Relaxed structures: P63/m AcBr3(10-10) on P3221 SiO2(10-10)

2 cells of AcBr3(10-10) on 3 of SiO2(10-10), with [0001] along [1-210]; the film is strained by +3.6% and −0.1% in the plane and −2.9% along its normal. The learned potential PET-MAD placed the film on the substrate, for up to three pairs of terminations. DFT then relaxed up to 6 Å on each side of the interface, with the rest of the substrate held and the rest of the film rigid, and the same atoms of each slab alone.

The interface (12 Ac, 36 Br, 90 O and 45 Si atoms), relaxed in r2SCAN+rVV10:
183
Lattice="4.874 0 0 0 16.1483 0 0 0 56" pbc="T T F"
O 4.473 4.505 7.245
O 4.473 9.888 7.245
O 4.473 15.271 7.245
Si 4.843 3.753 8.496
Si 4.843 9.136 8.496
Si 4.843 14.519 8.496
O 4.135 2.419 9.038
O 4.135 7.802 9.038
O 4.135 13.184 9.038
O 1.075 4.196 9.592
O 1.075 9.578 9.592
O 1.075 14.961 9.592
O 2.128 1.178 10.182
O 2.128 6.56 10.182
O 2.128 11.943 10.182
Si 3.595 1.794 10.428
Si 3.595 7.177 10.428
Si 3.595 12.559 10.428
Si 1.16 5.38 10.704
Si 1.16 10.763 10.704
Si 1.16 16.146 10.704
O 4.555 0.599 10.934
O 4.555 5.982 10.934
O 4.555 11.364 10.934
O 3.562 2.972 11.53
O 3.562 8.355 11.53
O 3.562 13.738 11.53
O 1.696 4.76 12.087
O 1.696 10.143 12.087
O 1.696 15.526 12.087
Si 2.619 3.579 12.69
Si 2.619 8.961 12.69
Si 2.619 14.344 12.69
O 1.676 2.396 13.255
O 1.676 7.778 13.255
O 1.676 13.161 13.255
O 3.544 4.193 13.855
O 3.544 9.575 13.855
O 3.544 14.958 13.855
O 4.529 1.19 14.424
O 4.529 6.573 14.424
O 4.529 11.956 14.424
Si 1.132 1.794 14.649
Si 1.132 7.177 14.649
Si 1.132 12.56 14.649
Si 3.569 0 14.949
Si 3.569 5.383 14.949
Si 3.569 10.765 14.949
O 2.092 0.604 15.175
O 2.092 5.987 15.175
O 2.092 11.37 15.175
O 1.107 2.984 15.744
O 1.107 8.367 15.744
O 1.107 13.75 15.744
O 4.112 4.779 16.342
O 4.112 10.161 16.342
O 4.112 15.544 16.342
Si 0.173 3.588 16.91
Si 0.173 8.971 16.91
Si 0.173 14.354 16.91
O 4.112 2.398 17.478
O 4.112 7.781 17.478
O 4.112 13.164 17.478
O 1.107 4.193 18.076
O 1.107 9.575 18.076
O 1.107 14.958 18.076
O 2.092 1.19 18.645
O 2.092 6.573 18.645
O 2.092 11.956 18.645
Si 3.569 1.794 18.87
Si 3.569 7.177 18.87
Si 3.569 12.56 18.87
Si 1.132 0 19.171
Si 1.132 5.383 19.171
Si 1.132 10.765 19.171
O 4.529 0.604 19.396
O 4.529 5.987 19.396
O 4.529 11.37 19.396
O 3.544 2.984 19.965
O 3.544 8.367 19.965
O 3.544 13.75 19.965
O 1.675 4.779 20.563
O 1.675 10.161 20.563
O 1.675 15.544 20.563
Si 2.61 3.588 21.131
Si 2.61 8.971 21.131
Si 2.61 14.354 21.131
O 1.675 2.398 21.699
O 1.675 7.781 21.699
O 1.675 13.164 21.699
O 3.544 4.193 22.297
O 3.544 9.575 22.297
O 3.544 14.958 22.297
O 4.529 1.19 22.866
O 4.529 6.573 22.866
O 4.529 11.956 22.866
Si 1.132 1.794 23.091
Si 1.132 7.177 23.091
Si 1.132 12.56 23.091
Si 3.559 5.385 23.382
Si 3.568 10.781 23.356
Si 3.59 16.114 23.429
O 2.122 0.623 23.616
O 2.08 5.98 23.617
O 2.086 11.353 23.596
O 1.145 8.387 24.12
O 1.134 13.699 24.248
O 1.06 2.959 24.262
O 4.234 10.27 24.708
O 4.051 4.763 24.781
O 4.086 15.385 24.796
Si 0.348 9.156 25.27
Si 0.16 3.652 25.427
Si 0.395 14.471 25.469
O 4.226 8.099 25.979
O 1.529 9.768 26.149
O 4.218 2.535 26.234
O 1.388 15.543 26.172
O 0.983 4.529 26.548
O 4.848 13.391 26.615
O 2.006 6.881 26.86
O 3.693 11.151 27.103
Si 3.378 7.653 27.263
Si 2.342 10.35 27.412
Si 0.936 5.843 27.455
Si 1.361 0.162 27.595
O 2.317 1.452 27.59
Si 3.851 1.981 27.731
Si 4.75 12.207 27.754
O 4.392 6.512 27.889
O 4.749 0.64 27.974
O 1.291 11.401 28.047
O 2.909 8.95 28.141
O 4.05 3.06 28.89
Br 2.036 14.797 29.04
O 4.25 12.622 29.212
Br 1.695 5.394 29.533
Br 1.718 1.821 30.975
Br 1.742 10.126 31.022
Ac 4.158 3.814 31.075
Ac 4.196 12.186 31.416
Br 4.156 7.21 31.546
Br 4.226 15.329 31.687
Br 1.737 4.879 33.016
Br 1.758 13.033 33.237
Ac 1.741 8.027 33.528
Ac 1.759 0.042 33.594
Br 4.181 2.14 33.814
Br 4.184 10.113 33.858
Br 4.185 6.728 35.255
Br 4.185 14.803 35.255
Br 1.751 1.333 36.451
Br 1.751 9.407 36.451
Br 1.749 5.955 37.855
Br 1.749 14.029 37.855
Ac 4.186 0.007 38.126
Ac 4.186 8.081 38.126
Br 4.185 3.204 38.429
Br 4.185 11.279 38.429
Br 1.749 0.807 40.077
Br 1.749 8.881 40.077
Ac 1.748 4.01 40.38
Ac 1.748 12.084 40.38
Br 4.182 6.139 40.648
Br 4.182 14.213 40.648
Br 4.185 2.691 42.051
Br 4.185 10.765 42.051
Br 1.751 5.37 43.247
Br 1.751 13.444 43.247
Br 1.75 1.951 44.577
Br 1.75 10.025 44.577
Ac 4.181 4.073 44.909
Ac 4.181 12.147 44.909
Br 4.188 7.279 45.059
Br 4.188 15.353 45.059
Br 1.752 4.882 46.852
Br 1.752 12.957 46.852
Ac 1.749 8.032 47.026
Ac 1.749 16.106 47.026
Br 4.183 2.158 47.434
Br 4.183 10.232 47.434
Br 4.182 7.02 48.828
Br 4.182 15.094 48.828

The strained slab of P63/m AcBr3(10-10) alone (12 Ac and 36 Br atoms), relaxed in r2SCAN+rVV10:
48
Lattice="4.874 0 0 0 16.1483 0 0 0 33.6" pbc="T T F"
Br 1.743 5.08 7.133
Br 1.745 13.154 7.133
Br 1.745 1.903 8.575
Br 1.745 9.977 8.575
Ac 4.18 4.123 8.893
Ac 4.182 12.197 8.893
Br 4.182 7.238 9.166
Br 4.182 15.312 9.166
Br 1.744 4.92 10.864
Br 1.745 12.994 10.864
Ac 1.745 0.029 11.117
Ac 1.745 8.103 11.117
Br 4.183 2.155 11.366
Br 4.183 10.229 11.366
Br 4.182 6.806 12.802
Br 4.182 14.88 12.802
Br 1.748 1.411 13.998
Br 1.748 9.485 13.998
Br 1.747 6.032 15.402
Br 1.747 14.106 15.402
Ac 4.183 0.085 15.673
Ac 4.183 8.159 15.673
Br 4.182 3.282 15.977
Br 4.182 11.356 15.977
Br 1.746 0.885 17.624
Br 1.746 8.959 17.624
Ac 1.745 4.088 17.927
Ac 1.745 12.162 17.927
Br 4.179 6.217 18.195
Br 4.179 14.291 18.195
Br 4.182 2.769 19.598
Br 4.182 10.843 19.598
Br 1.748 5.448 20.794
Br 1.748 13.522 20.794
Br 1.747 2.029 22.125
Br 1.747 10.103 22.125
Ac 4.178 4.15 22.456
Ac 4.178 12.225 22.456
Br 4.185 7.357 22.606
Br 4.185 15.431 22.606
Br 1.749 4.96 24.4
Br 1.749 13.034 24.4
Ac 1.746 0.036 24.573
Ac 1.746 8.11 24.573
Br 4.18 2.236 24.981
Br 4.18 10.31 24.981
Br 4.179 7.098 26.375
Br 4.179 15.172 26.375

The interface (12 Ac, 36 Br, 90 O and 45 Si atoms), relaxed in r2SCAN+rVV10:
183
Lattice="4.874 0 0 0 16.1483 0 0 0 53.76" pbc="T T F"
O 0.984 3.945 6.631
O 0.984 9.328 6.631
O 0.984 14.711 6.631
O 2.753 0.761 6.869
O 2.753 6.143 6.869
O 2.753 11.526 6.869
Si 1.468 5.165 7.42
Si 1.468 10.547 7.42
Si 1.468 15.93 7.42
Si 3.839 1.584 7.638
Si 3.839 6.967 7.638
Si 3.839 12.349 7.638
O 0.406 1.032 7.726
O 0.406 6.415 7.726
O 0.406 11.797 7.726
O 3.558 2.802 8.582
O 3.558 8.185 8.582
O 3.558 13.568 8.582
O 1.97 4.863 8.984
O 1.97 10.246 8.984
O 1.97 15.629 8.984
Si 2.636 3.586 9.679
Si 2.636 8.969 9.679
Si 2.636 14.352 9.679
O 1.626 2.469 10.254
O 1.626 7.852 10.254
O 1.626 13.235 10.254
O 3.572 4.16 10.866
O 3.572 9.543 10.866
O 3.572 14.926 10.866
O 4.532 1.18 11.389
O 4.532 6.563 11.389
O 4.532 11.946 11.389
Si 1.129 1.802 11.634
Si 1.129 7.185 11.634
Si 1.129 12.568 11.634
Si 3.569 0 11.935
Si 3.569 5.383 11.935
Si 3.569 10.765 11.935
O 2.092 0.604 12.16
O 2.092 5.987 12.16
O 2.092 11.37 12.16
O 1.107 2.984 12.729
O 1.107 8.367 12.729
O 1.107 13.75 12.729
O 4.112 4.779 13.327
O 4.112 10.161 13.327
O 4.112 15.544 13.327
Si 0.173 3.588 13.895
Si 0.173 8.971 13.895
Si 0.173 14.354 13.895
O 4.112 2.398 14.463
O 4.112 7.781 14.463
O 4.112 13.164 14.463
O 1.107 4.193 15.061
O 1.107 9.575 15.061
O 1.107 14.958 15.061
O 2.092 1.19 15.63
O 2.092 6.573 15.63
O 2.092 11.956 15.63
Si 3.569 1.794 15.856
Si 3.569 7.177 15.856
Si 3.569 12.56 15.856
Si 1.132 0 16.156
Si 1.132 5.383 16.156
Si 1.132 10.765 16.156
O 4.529 0.604 16.381
O 4.529 5.987 16.381
O 4.529 11.37 16.381
O 3.544 2.984 16.95
O 3.544 8.367 16.95
O 3.544 13.75 16.95
O 1.675 4.779 17.548
O 1.675 10.161 17.548
O 1.675 15.544 17.548
Si 2.61 3.588 18.116
Si 2.61 8.971 18.116
Si 2.61 14.354 18.116
O 1.675 2.398 18.684
O 1.675 7.781 18.684
O 1.675 13.164 18.684
O 3.544 4.193 19.282
O 3.544 9.575 19.282
O 3.544 14.958 19.282
O 4.529 1.19 19.851
O 4.529 6.573 19.851
O 4.529 11.956 19.851
Si 1.132 1.794 20.077
Si 1.132 7.177 20.077
Si 1.132 12.56 20.077
Si 3.569 0 20.377
Si 3.569 5.383 20.377
Si 3.569 10.765 20.377
O 2.092 0.604 20.603
O 2.092 5.987 20.603
O 2.092 11.37 20.603
O 1.107 2.984 21.171
O 1.107 8.367 21.171
O 1.107 13.75 21.171
O 4.123 4.787 21.771
O 4.105 10.162 21.773
O 4.092 15.521 21.765
Si 0.149 3.563 22.327
Si 0.145 8.947 22.32
Si 0.162 14.342 22.342
O 4.085 7.703 22.773
O 4.053 2.386 22.851
O 4.114 13.177 22.991
O 1.031 9.511 23.544
O 1.114 14.969 23.474
O 1.055 4.092 23.552
O 2.074 6.456 23.939
O 2.029 1.23 23.994
O 2.132 11.858 24.102
Si 3.532 7.096 24.155
Si 3.514 1.799 24.252
Si 3.574 12.53 24.37
Si 1.094 0.036 24.541
Si 1.104 5.337 24.577
Si 1.137 10.702 24.637
O 4.468 0.592 24.746
O 4.515 5.976 24.778
O 4.574 11.377 24.897
O 3.431 8.334 25.179
O 3.46 3.001 25.35
O 3.462 13.669 25.522
O 1.661 15.576 25.908
O 1.649 4.796 26.009
O 1.673 10.056 26.022
Si 2.305 3.359 26.437
Si 2.509 8.738 26.436
Si 2.541 14.432 26.601
O 1.458 2.294 27.121
O 1.679 7.537 27.065
O 1.711 13.576 27.628
Br 3.897 15.724 27.943
Br 4.015 9.282 27.965
Br 3.643 4.409 28.356
Ac 1.258 6.521 29.045
Br 3.872 12.252 29.641
Ac 1.408 14.25 29.823
Br 1.331 1.284 30.082
Br 1.387 9.509 30.223
Br 3.723 7.003 31.068
Br 1.308 4.276 31.805
Br 3.803 15.183 31.775
Ac 3.773 2.126 32.005
Ac 3.82 10.271 32.063
Br 1.393 12.367 32.413
Br 1.359 0.838 33.718
Br 1.359 8.912 33.718
Br 3.799 3.516 34.914
Br 3.799 11.591 34.914
Br 3.798 0.064 36.319
Br 3.798 8.138 36.319
Ac 1.361 2.191 36.59
Ac 1.361 10.265 36.59
Br 1.359 5.388 36.893
Br 1.359 13.462 36.893
Br 3.798 2.99 38.541
Br 3.798 11.064 38.541
Ac 3.797 6.193 38.843
Ac 3.797 14.268 38.843
Br 1.357 0.249 39.111
Br 1.357 8.323 39.111
Br 1.359 4.875 40.514
Br 1.359 12.949 40.514
Br 3.799 7.554 41.71
Br 3.799 15.628 41.71
Br 3.799 4.134 43.041
Br 3.799 12.208 43.041
Ac 1.356 6.256 43.373
Ac 1.356 14.33 43.373
Br 1.363 1.388 43.522
Br 1.363 9.463 43.522
Br 3.801 7.066 45.316
Br 3.801 15.14 45.316
Ac 3.797 2.141 45.49
Ac 3.797 10.216 45.49
Br 1.358 4.341 45.898
Br 1.358 12.416 45.898
Br 1.357 1.129 47.291
Br 1.357 9.204 47.291
